Relaxed structures from a DFT study of these cases:
- bis(ethylcyclopentadienyl)ruthenium adsorbed on a full inhibitor layer of trimethoxy(propyl)silane (bound by Si(nPr)(OMe)3 + H* → SiC5H13O2* + CH4O; 1.8 per nm²) on TiN(111), with a full layer of O in the places of the next N, and H on one O in three
- the reaction O-H* + Ru(EtCp)2 → O-Ru(EtCp)* + EtCpH (Ru(EtCp)2 = bis(ethylcyclopentadienyl)ruthenium) at a full inhibitor layer of trimethoxy(propyl)silane (bound by Si(nPr)(OMe)3 + H* → SiC5H13O2* + CH4O; 1.8 per nm²) on TiN(111), with a full layer of O in the places of the next N, and H on one O in three
- the reaction O-[C5H13O2Si]* + Ru(EtCp)2 → O-Ru(EtCp)* + [C5H13O2Si]EtCp (Ru(EtCp)2 = bis(ethylcyclopentadienyl)ruthenium) at a full inhibitor layer of trimethoxy(propyl)silane (bound by Si(nPr)(OMe)3 + H* → SiC5H13O2* + CH4O; 1.8 per nm²) on TiN(111), with a full layer of O in the places of the next N, and H on one O in three
- bis(ethylcyclopentadienyl)ruthenium adsorbed on a full inhibitor layer of trimethoxy(propyl)silane (bound by Si(nPr)(OMe)3 + H* → SiC5H13O2* + CH4O; 1.8 per nm²), less one molecule per cell, on TiN(111), with a full layer of O in the places of the next N, and H on one O in three
- the reaction O-H* + Ru(EtCp)2 → O-Ru(EtCp)* + EtCpH (Ru(EtCp)2 = bis(ethylcyclopentadienyl)ruthenium) at a full inhibitor layer of trimethoxy(propyl)silane (bound by Si(nPr)(OMe)3 + H* → SiC5H13O2* + CH4O; 1.8 per nm²), less one molecule per cell, on TiN(111), with a full layer of O in the places of the next N, and H on one O in three
- the reaction O-[C5H13O2Si]* + Ru(EtCp)2 → O-Ru(EtCp)* + [C5H13O2Si]EtCp (Ru(EtCp)2 = bis(ethylcyclopentadienyl)ruthenium) at a full inhibitor layer of trimethoxy(propyl)silane (bound by Si(nPr)(OMe)3 + H* → SiC5H13O2* + CH4O; 1.8 per nm²), less one molecule per cell, on TiN(111), with a full layer of O in the places of the next N, and H on one O in three

They can include metastable forms and reference structures, such as a clean host or a free molecule. Learned potentials proposed many of the starting structures, and made any amorphous part.

A slab (C29H61N63O48RuSi3Ti84), relaxed in r2SCAN+rVV10 with the first 84 atoms held:
289
Lattice="13.6884 0 0 -6.8442 11.8545 0 0 0 32.5" pbc="T T F"
O 4.563 0 6
O 1.629 0.565 6
O 12.385 1.129 6
O 9.452 1.694 6
O 6.518 2.258 6
O 3.585 2.823 6
O 0.652 3.387 6
O -2.281 3.952 6
O 8.474 4.516 6
O 5.541 5.081 6
O 2.607 5.645 6
O -0.326 6.21 6
O -3.259 6.774 6
O 7.496 7.339 6
O 4.563 7.903 6
O 1.63 8.467 6
O -1.304 9.032 6
O -4.237 9.597 6
O 6.518 10.161 6
O 3.585 10.726 6
O 0.652 11.29 6
Ti 9.126 0 6.95
Ti 6.192 0.565 6.95
Ti 3.259 1.129 6.95
Ti 0.326 1.694 6.95
Ti 11.081 2.258 6.95
Ti 8.148 2.823 6.95
Ti 5.215 3.387 6.95
Ti 2.281 3.952 6.95
Ti -0.652 4.516 6.95
Ti 10.103 5.081 6.95
Ti 7.17 5.645 6.95
Ti 4.237 6.21 6.95
Ti 1.304 6.774 6.95
Ti -1.63 7.339 6.95
Ti -4.563 7.903 6.95
Ti 6.192 8.467 6.95
Ti 3.259 9.032 6.95
Ti 0.326 9.597 6.95
Ti -2.607 10.161 6.95
Ti -5.541 10.726 6.95
Ti 5.215 11.29 6.95
N 0 0 8.17
N 10.755 0.565 8.17
N 7.822 1.129 8.17
N 4.889 1.694 8.17
N 1.956 2.258 8.17
N -0.978 2.823 8.17
N 9.777 3.387 8.17
N 6.844 3.952 8.17
N 3.911 4.516 8.17
N 0.978 5.081 8.17
N -1.956 5.645 8.17
N 8.8 6.21 8.17
N 5.866 6.774 8.17
N 2.933 7.339 8.17
N 0 7.903 8.17
N -2.933 8.467 8.17
N 7.822 9.032 8.17
N 4.889 9.597 8.17
N 1.956 10.161 8.17
N -0.978 10.726 8.17
N -3.911 11.29 8.17
Ti 4.563 0 9.389
Ti 1.629 0.565 9.389
Ti 12.385 1.129 9.389
Ti 9.452 1.694 9.389
Ti 6.518 2.258 9.389
Ti 3.585 2.823 9.389
Ti 0.652 3.387 9.389
Ti -2.281 3.952 9.389
Ti 8.474 4.516 9.389
Ti 5.541 5.081 9.389
Ti 2.607 5.645 9.389
Ti -0.326 6.21 9.389
Ti -3.259 6.774 9.389
Ti 7.496 7.339 9.389
Ti 4.563 7.903 9.389
Ti 1.63 8.467 9.389
Ti -1.304 9.032 9.389
Ti -4.237 9.597 9.389
Ti 6.518 10.161 9.389
Ti 3.585 10.726 9.389
Ti 0.652 11.29 9.389
N 6.199 0.566 10.61
N 3.266 1.125 10.615
N 0.321 1.697 10.614
N 11.083 2.254 10.613
N 8.148 2.822 10.616
N 5.215 3.392 10.612
N 2.284 3.945 10.613
N -0.647 4.518 10.609
N 10.108 5.078 10.615
N 7.173 5.649 10.612
N 4.24 6.208 10.615
N 1.309 6.778 10.618
N -1.626 7.338 10.613
N 9.123 7.896 10.611
N 6.194 8.469 10.611
N 3.268 9.03 10.615
N 0.327 9.597 10.607
N -2.605 10.158 10.607
N -5.539 10.728 10.618
N 5.215 11.29 10.613
N 2.283 11.848 10.61
Ti 0.002 0 11.836
Ti 10.745 0.572 11.84
Ti 7.843 1.122 11.836
Ti 4.907 1.69 11.831
Ti 1.956 2.239 11.825
Ti -0.986 2.836 11.843
Ti 9.779 3.385 11.832
Ti 6.857 3.955 11.835
Ti 0.994 5.083 11.826
Ti -1.947 5.64 11.846
Ti 5.875 6.786 11.848
Ti 2.941 7.338 11.834
Ti 0.007 7.907 11.833
Ti -2.939 8.469 11.838
Ti 7.834 9.025 11.821
Ti 1.955 10.142 11.836
Ti -0.972 10.731 11.834
Ti -3.903 11.279 11.848
Ti 3.904 4.521 11.861
Ti 8.804 6.199 11.857
Ti 4.905 9.592 11.86
N -3.262 6.767 13.05
N 4.553 0.003 13.063
N 1.63 0.575 13.067
N 12.4 1.115 13.068
N 9.458 1.698 13.073
N 6.513 2.255 13.061
N 3.589 2.829 13.063
N 0.658 3.385 13.07
N -2.271 3.942 13.064
N 8.477 4.527 13.069
N 5.536 5.068 13.059
N 2.614 5.641 13.066
N -0.329 6.2 13.061
N 7.493 7.345 13.078
N 4.551 7.895 13.077
N 1.637 8.462 13.07
N -1.285 9.013 13.056
N -4.234 9.608 13.054
N 6.515 10.152 13.067
N 3.604 10.723 13.057
N 0.657 11.308 13.062
Ti 11.123 2.212 14.239
Ti 8.117 2.852 14.183
Ti 10.165 5.07 14.208
Ti 1.299 6.721 14.183
Ti -4.524 7.94 14.189
Ti 0.344 9.663 14.241
Ti -2.547 10.118 14.223
Ti -5.579 10.756 14.189
Ti 2.328 11.808 14.241
Ti 6.124 0.532 14.267
Ti 3.28 1.206 14.257
Ti 0.333 1.69 14.324
Ti 5.212 3.395 14.325
Ti 2.265 3.956 14.297
Ti -0.646 4.513 14.309
Ti 7.097 5.62 14.253
Ti 4.276 6.182 14.261
Ti -1.709 7.32 14.267
Ti 6.139 8.437 14.263
Ti 3.268 9.082 14.262
Ti 5.214 11.293 14.331
O 10.76 0.558 15.272
O 4.907 1.699 15.267
O 1.958 2.25 15.273
O -0.968 2.823 15.255
O 6.855 3.938 15.258
O 3.911 4.504 15.253
O 0.977 5.086 15.274
O -1.944 5.646 15.28
O 8.808 6.206 15.327
O 5.881 6.771 15.29
O -0.018 7.912 15.323
O -2.939 8.478 15.258
O 4.901 9.599 15.261
O 1.95 10.145 15.258
O -0.972 10.716 15.257
O -3.884 11.283 15.334
O -6.832 11.849 15.279
O 7.827 1.121 15.35
O 9.765 3.379 15.498
O 2.888 7.339 15.532
O 7.863 9.043 15.496
H 8.038 1.274 16.301
H 8.811 6.305 16.299
H 0.252 7.806 16.274
H -3.995 11.028 16.279
Si 9.702 3.419 17.156
H 2.3 4.343 17.249
Si 2.773 7.329 17.202
Si 8.041 9.034 17.154
H -1.706 4.178 17.26
H -2.871 7.024 17.287
H 3.614 10.616 17.289
H 12.15 1.616 17.44
H 4.548 5.729 17.362
H 1.819 0.535 17.539
H 4.495 3.219 17.502
O 1.139 7.395 17.53
O 8.921 2.015 17.553
H 6.968 5.573 17.603
O 8.887 7.701 17.56
H 5.854 8.163 17.574
H 5.838 9.884 17.565
O -4.733 10.34 17.6
H 6.921 3.812 17.725
O 8.824 4.682 17.7
H 1.988 10.145 17.805
H 0.446 2.957 17.921
C 11.369 3.579 17.941
H 0.216 5.566 17.87
O 3.433 8.642 17.866
H -1.944 10.937 17.911
C 3.65 5.887 17.972
C -3.47 7.528 18.047
C 6.396 9.03 17.965
C 3.052 10.002 17.995
C 2.908 4.552 18.132
C 7.444 4.706 18.065
C -5.242 11.543 18.196
C 12.116 2.288 18.302
H -3.012 8.488 18.295
H -6.322 11.49 18.331
C 3.851 3.384 18.369
C 0.362 6.529 18.361
H 3.288 2.462 18.539
H -0.607 7.007 18.52
C -0.154 2.604 18.763
H 11.239 4.191 18.843
H -0.024 9.268 18.785
C -1.354 11.068 18.807
C 8.612 1.716 18.915
H 4.009 6.232 18.949
H -3.526 6.898 18.936
H 2.212 4.622 18.972
H 3.282 10.317 19.017
H 8.799 0.656 19.091
H 11.574 1.756 19.092
H 7.558 1.921 19.106
H 0.343 1.733 19.194
H 4.488 3.564 19.242
H 7.37 4.798 19.152
H -4.743 11.683 19.158
H 0.844 6.387 19.33
C -0.336 10.182 19.269
H -0.159 3.388 19.527
C 6.347 9.017 19.5
H 4.748 1.152 19.634
H 9.225 2.308 19.601
C 5.419 0.311 19.717
H 6.058 6.895 19.78
H 7.748 7.377 19.82
H 5.324 9.255 19.808
H 6.977 9.812 19.916
C 6.741 7.68 20.114
H -4.483 9.23 20.097
C 0.224 10.737 20.462
C 6.393 0.114 20.752
H -2.558 7.492 20.836
Ru -1.876 10.337 20.816
C -3.813 9.343 20.935
H 1.027 10.312 21.048
H 6.705 7.721 21.205
C -2.792 8.424 21.326
H 5.299 2.634 21.442
H 7.586 1.659 21.593
H 0.292 7.937 21.568
H -4.446 11.297 21.833
C 6.718 1.048 21.876
C -3.79 10.439 21.851
H -0.699 6.541 21.994
C 5.568 1.968 22.264
C -0.133 7.38 22.405
H 4.682 1.385 22.522
C -2.122 8.946 22.478
H 7.037 0.458 22.74
C -2.749 10.194 22.799
H 0.682 6.967 23.001
H 5.837 2.591 23.119
C -1.022 8.287 23.249
H -2.475 10.835 23.624
H -0.416 9.063 23.726
H -1.464 7.702 24.066

A slab (C29H61N63O48RuSi3Ti84), relaxed in r2SCAN+rVV10 with the first 84 atoms held:
289
Lattice="13.6884 0 0 -6.8442 11.8545 0 0 0 32.5" pbc="T T F"
O 4.563 0 6
O 1.629 0.565 6
O 12.385 1.129 6
O 9.452 1.694 6
O 6.518 2.258 6
O 3.585 2.823 6
O 0.652 3.387 6
O -2.281 3.952 6
O 8.474 4.516 6
O 5.541 5.081 6
O 2.607 5.645 6
O -0.326 6.21 6
O -3.259 6.774 6
O 7.496 7.339 6
O 4.563 7.903 6
O 1.63 8.467 6
O -1.304 9.032 6
O -4.237 9.597 6
O 6.518 10.161 6
O 3.585 10.726 6
O 0.652 11.29 6
Ti 9.126 0 6.95
Ti 6.192 0.565 6.95
Ti 3.259 1.129 6.95
Ti 0.326 1.694 6.95
Ti 11.081 2.258 6.95
Ti 8.148 2.823 6.95
Ti 5.215 3.387 6.95
Ti 2.281 3.952 6.95
Ti -0.652 4.516 6.95
Ti 10.103 5.081 6.95
Ti 7.17 5.645 6.95
Ti 4.237 6.21 6.95
Ti 1.304 6.774 6.95
Ti -1.63 7.339 6.95
Ti -4.563 7.903 6.95
Ti 6.192 8.467 6.95
Ti 3.259 9.032 6.95
Ti 0.326 9.597 6.95
Ti -2.607 10.161 6.95
Ti -5.541 10.726 6.95
Ti 5.215 11.29 6.95
N 0 0 8.17
N 10.755 0.565 8.17
N 7.822 1.129 8.17
N 4.889 1.694 8.17
N 1.956 2.258 8.17
N -0.978 2.823 8.17
N 9.777 3.387 8.17
N 6.844 3.952 8.17
N 3.911 4.516 8.17
N 0.978 5.081 8.17
N -1.956 5.645 8.17
N 8.8 6.21 8.17
N 5.866 6.774 8.17
N 2.933 7.339 8.17
N 0 7.903 8.17
N -2.933 8.467 8.17
N 7.822 9.032 8.17
N 4.889 9.597 8.17
N 1.956 10.161 8.17
N -0.978 10.726 8.17
N -3.911 11.29 8.17
Ti 4.563 0 9.389
Ti 1.629 0.565 9.389
Ti 12.385 1.129 9.389
Ti 9.452 1.694 9.389
Ti 6.518 2.258 9.389
Ti 3.585 2.823 9.389
Ti 0.652 3.387 9.389
Ti -2.281 3.952 9.389
Ti 8.474 4.516 9.389
Ti 5.541 5.081 9.389
Ti 2.607 5.645 9.389
Ti -0.326 6.21 9.389
Ti -3.259 6.774 9.389
Ti 7.496 7.339 9.389
Ti 4.563 7.903 9.389
Ti 1.63 8.467 9.389
Ti -1.304 9.032 9.389
Ti -4.237 9.597 9.389
Ti 6.518 10.161 9.389
Ti 3.585 10.726 9.389
Ti 0.652 11.29 9.389
N 6.2 0.566 10.611
N 3.267 1.125 10.616
N 0.322 1.696 10.614
N 11.083 2.254 10.613
N 8.147 2.821 10.616
N 5.215 3.391 10.614
N 2.285 3.945 10.614
N -0.647 4.518 10.609
N 10.108 5.078 10.614
N 7.172 5.649 10.612
N 4.24 6.208 10.615
N 1.309 6.778 10.618
N -1.626 7.338 10.612
N 9.123 7.896 10.612
N 6.194 8.469 10.612
N 3.268 9.03 10.615
N 0.327 9.597 10.608
N -2.604 10.158 10.608
N -5.539 10.728 10.618
N 5.215 11.289 10.614
N 2.282 11.848 10.611
Ti 0.002 0 11.836
Ti 10.744 0.572 11.84
Ti 7.842 1.123 11.838
Ti 4.907 1.69 11.834
Ti 1.957 2.239 11.825
Ti -0.986 2.836 11.841
Ti 9.778 3.384 11.83
Ti 6.856 3.954 11.836
Ti 0.994 5.082 11.825
Ti -1.947 5.64 11.844
Ti 5.875 6.785 11.849
Ti 2.94 7.339 11.834
Ti 0.007 7.907 11.833
Ti -2.938 8.469 11.839
Ti 7.834 9.025 11.822
Ti 1.954 10.142 11.838
Ti -0.972 10.732 11.837
Ti -3.903 11.28 11.85
Ti 3.905 4.521 11.862
Ti 8.804 6.2 11.856
Ti 4.905 9.592 11.86
N -3.263 6.768 13.048
N 4.554 0.001 13.065
N 1.63 0.575 13.068
N 12.4 1.114 13.067
N 9.457 1.699 13.074
N 6.513 2.254 13.064
N 3.59 2.829 13.065
N 0.658 3.385 13.07
N -2.269 3.941 13.062
N 8.476 4.526 13.068
N 5.536 5.067 13.061
N 2.615 5.64 13.067
N -0.328 6.199 13.061
N 7.494 7.345 13.078
N 4.551 7.895 13.077
N 1.635 8.462 13.071
N -1.283 9.013 13.058
N -4.233 9.608 13.056
N 6.514 10.152 13.068
N 3.604 10.725 13.057
N 0.657 11.307 13.065
Ti 11.124 2.212 14.238
Ti 8.117 2.853 14.184
Ti 10.165 5.071 14.202
Ti 1.298 6.722 14.183
Ti -4.524 7.939 14.191
Ti 0.344 9.66 14.245
Ti -2.546 10.118 14.226
Ti -5.579 10.755 14.189
Ti 2.328 11.81 14.242
Ti 6.124 0.532 14.271
Ti 3.281 1.204 14.256
Ti 0.334 1.689 14.322
Ti 5.214 3.395 14.331
Ti 2.268 3.955 14.302
Ti -0.645 4.512 14.312
Ti 7.097 5.622 14.253
Ti 4.277 6.181 14.261
Ti -1.709 7.319 14.265
Ti 6.138 8.437 14.262
Ti 3.267 9.085 14.257
Ti 5.214 11.292 14.331
O 10.76 0.559 15.272
O 4.905 1.699 15.272
O 1.957 2.249 15.274
O -0.968 2.823 15.254
O 6.857 3.94 15.26
O 3.909 4.504 15.258
O 0.977 5.083 15.263
O -1.946 5.645 15.275
O 8.809 6.206 15.327
O 5.88 6.772 15.29
O -0.021 7.903 15.329
O -2.938 8.478 15.257
O 4.899 9.6 15.262
O 1.951 10.148 15.259
O -0.971 10.715 15.263
O -3.883 11.284 15.337
O -6.833 11.849 15.277
O 7.828 1.123 15.357
O 9.771 3.385 15.492
O 2.891 7.356 15.532
O 7.86 9.04 15.493
H 8.037 1.275 16.306
H 8.821 6.256 16.302
H 0.226 7.755 16.28
H -3.998 11.04 16.285
Si 9.716 3.44 17.149
Si 2.805 7.376 17.196
Si 8.036 9.033 17.151
H -1.689 4.222 17.277
H 2.216 4.477 17.3
H 4.533 5.688 17.337
H -2.858 7.007 17.288
H 3.561 10.663 17.284
H 12.18 1.662 17.44
H 1.7 0.559 17.469
O 1.168 7.371 17.507
H 5.796 9.792 17.544
O 8.945 2.037 17.56
H 6.953 5.562 17.602
O 8.918 7.73 17.572
H 5.889 8.074 17.594
O -4.789 10.375 17.594
H 4.288 3.185 17.656
O 8.825 4.703 17.676
H 6.937 3.802 17.756
H 1.947 10.16 17.806
C 11.378 3.614 17.943
O 3.428 8.692 17.898
H 0.45 3.033 17.981
C 3.674 5.937 17.971
C -3.429 7.569 18.028
C 6.391 8.975 17.963
C 3.016 10.045 18
H -0.999 10.247 17.981
C 7.452 4.71 18.07
C -5.359 11.576 18.139
C 2.819 4.681 18.187
H -2.95 8.536 18.196
H -6.441 11.494 18.236
C 12.124 2.325 18.308
H 4.311 0.55 18.392
C 3.665 3.458 18.512
C -0.159 2.643 18.801
H 3.038 2.597 18.76
H 11.232 4.22 18.847
C 0.622 7.274 18.821
C -0.935 10.906 18.836
C 8.688 1.746 18.935
H 0.146 6.298 18.943
H 4.088 6.278 18.927
C 5.094 0.202 19.049
H 2.11 4.861 19.002
H -3.464 7.002 18.961
H -0.125 8.06 18.958
H 3.241 10.382 19.017
H 7.615 1.783 19.12
H 11.569 1.781 19.081
H -4.899 11.755 19.113
H 9.053 0.742 19.156
H 0.343 1.765 19.213
H 7.398 4.82 19.156
H 4.324 3.654 19.364
C 6.351 9 19.497
H 9.191 2.46 19.595
H -0.186 3.403 19.589
H 1.398 7.393 19.583
H 6.111 6.88 19.842
H 7.79 7.4 19.843
H 5.324 9.221 19.806
H -4.416 9.262 19.893
H 6.966 9.818 19.889
C -0.009 10.823 19.922
H 0.761 10.076 20.047
C 6.781 7.689 20.143
C 5.519 0.829 20.263
H 5.091 1.724 20.689
Ru -2.015 10.683 20.744
C 6.606 0.069 20.812
H -2.355 7.783 20.805
C -3.828 9.467 20.772
H 6.76 7.76 21.233
C -2.731 8.689 21.254
H -4.747 11.352 21.564
H 8.358 0.899 21.673
C -3.999 10.578 21.651
H 0.411 8.593 21.807
C 7.441 0.398 22.01
H -0.475 7.103 22.136
C -2.211 9.315 22.434
H 0.924 11.317 22.476
H 6.493 2.254 22.618
C -0.049 7.997 22.597
C -3.003 10.485 22.671
C 6.743 1.278 23.038
H 0.731 7.672 23.287
C -1.116 8.809 23.32
H 5.816 0.814 23.375
H -2.87 11.172 23.493
H -0.654 9.663 23.826
H 7.382 1.446 23.906
H -1.563 8.195 24.112

A slab (C22H51N63O48RuSi3Ti84), relaxed in r2SCAN+rVV10 with the first 84 atoms held:
272
Lattice="13.6884 0 0 -6.8442 11.8545 0 0 0 32.5" pbc="T T F"
O 4.563 0 6
O 1.629 0.565 6
O 12.385 1.129 6
O 9.452 1.694 6
O 6.518 2.258 6
O 3.585 2.823 6
O 0.652 3.387 6
O -2.281 3.952 6
O 8.474 4.516 6
O 5.541 5.081 6
O 2.607 5.645 6
O -0.326 6.21 6
O -3.259 6.774 6
O 7.496 7.339 6
O 4.563 7.903 6
O 1.63 8.467 6
O -1.304 9.032 6
O -4.237 9.597 6
O 6.518 10.161 6
O 3.585 10.726 6
O 0.652 11.29 6
Ti 9.126 0 6.95
Ti 6.192 0.565 6.95
Ti 3.259 1.129 6.95
Ti 0.326 1.694 6.95
Ti 11.081 2.258 6.95
Ti 8.148 2.823 6.95
Ti 5.215 3.387 6.95
Ti 2.281 3.952 6.95
Ti -0.652 4.516 6.95
Ti 10.103 5.081 6.95
Ti 7.17 5.645 6.95
Ti 4.237 6.21 6.95
Ti 1.304 6.774 6.95
Ti -1.63 7.339 6.95
Ti -4.563 7.903 6.95
Ti 6.192 8.467 6.95
Ti 3.259 9.032 6.95
Ti 0.326 9.597 6.95
Ti -2.607 10.161 6.95
Ti -5.541 10.726 6.95
Ti 5.215 11.29 6.95
N 0 0 8.17
N 10.755 0.565 8.17
N 7.822 1.129 8.17
N 4.889 1.694 8.17
N 1.956 2.258 8.17
N -0.978 2.823 8.17
N 9.777 3.387 8.17
N 6.844 3.952 8.17
N 3.911 4.516 8.17
N 0.978 5.081 8.17
N -1.956 5.645 8.17
N 8.8 6.21 8.17
N 5.866 6.774 8.17
N 2.933 7.339 8.17
N 0 7.903 8.17
N -2.933 8.467 8.17
N 7.822 9.032 8.17
N 4.889 9.597 8.17
N 1.956 10.161 8.17
N -0.978 10.726 8.17
N -3.911 11.29 8.17
Ti 4.563 0 9.389
Ti 1.629 0.565 9.389
Ti 12.385 1.129 9.389
Ti 9.452 1.694 9.389
Ti 6.518 2.258 9.389
Ti 3.585 2.823 9.389
Ti 0.652 3.387 9.389
Ti -2.281 3.952 9.389
Ti 8.474 4.516 9.389
Ti 5.541 5.081 9.389
Ti 2.607 5.645 9.389
Ti -0.326 6.21 9.389
Ti -3.259 6.774 9.389
Ti 7.496 7.339 9.389
Ti 4.563 7.903 9.389
Ti 1.63 8.467 9.389
Ti -1.304 9.032 9.389
Ti -4.237 9.597 9.389
Ti 6.518 10.161 9.389
Ti 3.585 10.726 9.389
Ti 0.652 11.29 9.389
N 6.201 0.566 10.605
N 3.264 1.125 10.61
N 0.316 1.698 10.609
N 11.078 2.255 10.618
N 8.15 2.824 10.617
N 5.22 3.394 10.611
N 2.284 3.947 10.609
N -0.651 4.519 10.609
N 10.106 5.076 10.623
N 7.178 5.647 10.616
N 4.244 6.211 10.614
N 1.307 6.778 10.617
N -1.627 7.337 10.614
N -4.56 7.897 10.617
N 6.197 8.466 10.608
N 3.268 9.032 10.616
N 0.327 9.596 10.606
N -2.606 10.156 10.606
N -5.542 10.725 10.614
N 5.21 11.288 10.614
N 2.284 11.848 10.609
Ti 0.001 0.002 11.83
Ti 10.74 0.568 11.848
Ti 7.845 1.126 11.838
Ti 4.901 1.688 11.819
Ti 1.95 2.241 11.814
Ti -0.992 2.836 11.842
Ti 3.903 4.524 11.846
Ti 0.99 5.082 11.819
Ti 5.883 6.784 11.85
Ti 2.94 7.341 11.836
Ti 0.009 7.914 11.843
Ti 7.827 9.022 11.826
Ti 4.911 9.582 11.849
Ti 1.956 10.138 11.83
Ti -0.98 10.725 11.821
Ti -3.907 11.275 11.839
Ti 9.772 3.387 11.851
Ti 6.868 3.959 11.854
Ti -1.949 5.639 11.853
Ti 8.81 6.21 11.86
Ti -2.928 8.473 11.854
N 4.552 -0.001 13.047
N 6.514 2.271 13.049
N 3.587 2.833 13.046
N 0.668 11.298 13.04
N 1.629 0.576 13.052
N 12.397 1.116 13.061
N 9.446 1.699 13.088
N 0.653 3.386 13.064
N -2.275 3.944 13.072
N 8.481 4.509 13.104
N 5.544 5.069 13.056
N 2.614 5.637 13.057
N -0.33 6.202 13.06
N -3.262 6.766 13.065
N 7.501 7.342 13.087
N 4.548 7.899 13.077
N 1.648 8.46 13.073
N -1.285 9.016 13.061
N -4.222 9.613 13.06
N 6.512 10.153 13.06
N 3.587 10.723 13.064
Ti 6.169 0.587 14.203
Ti 3.273 1.205 14.231
Ti 11.122 2.218 14.239
Ti 10.161 5.064 14.232
Ti 4.288 6.178 14.244
Ti 1.298 6.712 14.174
Ti -4.516 7.946 14.197
Ti 0.349 9.645 14.206
Ti -2.528 10.134 14.237
Ti -5.578 10.764 14.171
Ti 9.135 0.002 14.299
Ti 0.323 1.691 14.309
Ti 8.099 2.78 14.272
Ti 5.212 3.394 14.321
Ti 2.262 3.951 14.291
Ti -0.649 4.509 14.309
Ti 7.11 5.619 14.266
Ti -1.708 7.326 14.278
Ti 6.133 8.436 14.254
Ti 3.259 9.101 14.276
Ti 5.222 11.286 14.311
O 10.763 0.54 15.237
O 4.879 1.706 15.228
O 3.906 4.497 15.231
O 1.959 2.246 15.259
O -0.968 2.819 15.272
O 6.827 3.944 15.258
O 0.986 5.078 15.269
O -1.928 5.653 15.27
O 5.875 6.772 15.29
O -0.001 7.916 15.334
O -2.922 8.49 15.268
O 4.9 9.601 15.26
O 1.94 10.157 15.291
O -0.919 10.756 15.316
O -3.884 11.299 15.326
O -6.834 11.848 15.27
O 7.781 1.05 15.36
O 8.822 6.226 15.39
O 9.806 3.355 15.52
O 2.908 7.281 15.504
O 7.841 9.071 15.494
H 8.867 6.509 16.322
H 0.268 7.823 16.279
H -4.058 11.122 16.276
Ru -0.1 11.805 16.978
Si 7.929 9.185 17.142
Si 9.808 3.293 17.197
Si 2.785 7.1 17.155
H -1.667 4.248 17.312
H 7.001 5.201 17.314
H 1.535 0.739 17.359
H 5.776 8.25 17.368
H 11.218 0.14 17.506
H 12.092 1.67 17.55
H 2.983 4.69 17.473
H 4.543 5.444 17.485
O 1.174 7.209 17.53
H -0.637 6.255 17.619
O 8.92 7.945 17.576
H 2.374 10.097 17.639
O -4.958 10.565 17.582
O 10.005 1.773 17.743
O 8.317 3.672 17.707
H -2.856 5.442 17.703
H 5.026 2.003 17.806
H 5.696 9.913 17.807
C 11.115 4.402 17.904
H 0.744 5.201 17.925
C 3.522 5.56 17.861
O 3.493 8.359 17.879
C 11.245 1.122 17.977
C 6.298 9.011 17.954
H -2.692 11.291 17.955
C 7.69 4.87 18.095
C 0.341 6.2 18.098
C -5.537 11.792 18.064
C 5.579 1.166 18.207
H -6.619 11.706 18.152
H 8.414 5.663 18.299
H -1.422 8.933 18.28
C -1.728 11.66 18.275
C 2.921 9.538 18.404
H -3.04 7.379 18.518
C 6.92 1.199 18.712
H 7.561 2.063 18.739
C -3.937 7.962 18.729
H 0.233 8.918 18.833
H 3.729 10.164 18.789
C -0.663 10.839 18.765
H 1.742 0.159 19.039
H 7.123 4.688 19.013
H -3.64 8.982 18.976
C -0.741 9.372 19.015
C 0.452 11.724 19.029
H 11.391 1.009 19.057
H 0.236 6.383 19.171
H 2.249 9.298 19.233
C -2.261 4.198 19.395
C 3.521 5.553 19.396
C 6.316 8.583 19.426
H 1.426 11.426 19.387
H -1.765 3.233 19.526
H 6.857 7.634 19.52
H 3.258 3.413 19.63
H 4.94 3.925 19.601
H 9.231 7.523 19.585
H -1.529 4.95 19.709
H 5.286 8.37 19.726
H 2.528 5.806 19.785
H 4.193 6.334 19.762
C 3.944 4.2 19.956
H 9.497 3.485 20.104
H 7.959 9.825 20.15
C 10.226 4.266 20.331
H 9.714 5.228 20.251
H 6.365 10.556 20.324
C -1.204 9.052 20.438
C 6.911 9.611 20.38
H -1.327 7.975 20.581
H -2.157 9.536 20.663
H 3.963 4.199 21.048
H -0.478 9.409 21.171
H 10.535 4.143 21.371
H 6.866 9.263 21.414
